Relaxed point defects in Mg6Rh (Cmcm)

Each is one defect in a periodic cell, named by the atoms that it adds and removes. Nearby atoms may have rearranged, and its site needn't be the most stable one. Unless it was free, the lattice is the bulk crystal's, which may come from another functional.

One Rh vacancy (Mg48Rh7), relaxed in r2SCAN:
55
Lattice="-8.413 -7.4166 0 0 7.4166 9.1084 -16.8259 14.8331 18.2169" pbc="T T T"
Mg -11.167 -3.694 4.552
Mg -6.965 -0.007 4.577
Mg -4.211 1.238 5.337
Mg -8.413 -2.453 5.391
Mg -14.158 -1.582 6.828
Mg -11.081 -1.582 6.835
Mg -9.951 2.142 6.849
Mg -6.875 2.142 6.849
Rh -4.206 3.46 6.831
Rh -8.413 -0.221 6.888
Mg -12.623 1.238 8.326
Mg -8.413 4.963 8.272
Mg -15.378 -0.007 9.086
Mg -11.167 3.723 9.111
Mg -5.659 3.723 9.111
Mg -1.488 7.426 9.123
Mg -8.413 2.512 9.871
Mg -4.184 6.183 9.896
Rh -12.653 3.959 11.386
Mg -15.257 5.09 11.386
Mg -9.962 5.304 11.386
Mg -6.864 5.304 11.386
Rh -8.413 7.656 11.386
Mg -5.822 8.996 11.386
Mg -2.8 9.073 11.386
Mg -12.642 6.183 12.875
Mg -8.413 9.872 12.905
Mg -15.338 7.426 13.648
Mg -9.861 7.41 13.685
Mg -11.178 11.106 13.689
Mg -5.648 11.106 13.689
Mg -16.826 4.967 14.396
Mg -12.615 8.654 14.446
Mg -22.571 5.835 15.943
Mg -19.494 5.835 15.936
Rh -16.826 7.195 15.883
Mg -18.364 9.559 15.922
Mg -15.288 9.559 15.922
Rh -12.619 10.876 15.94
Mg -21.028 8.654 17.434
Mg -16.826 12.383 17.483
Mg -18.274 7.41 18.194
Mg -19.591 11.106 18.191
Mg -14.061 11.106 18.191
Mg -15.338 14.843 18.231
Mg -16.826 9.872 18.974
Mg -12.642 13.6 19.005
Rh -20.998 11.376 20.494
Mg -18.394 12.506 20.494
Mg -11.004 16.412 20.494
Mg -14.026 16.489 20.494
Mg -21.01 13.6 21.983
Mg -16.826 17.345 22.008
Mg -22.485 11.139 22.769
Mg -18.314 14.843 22.757
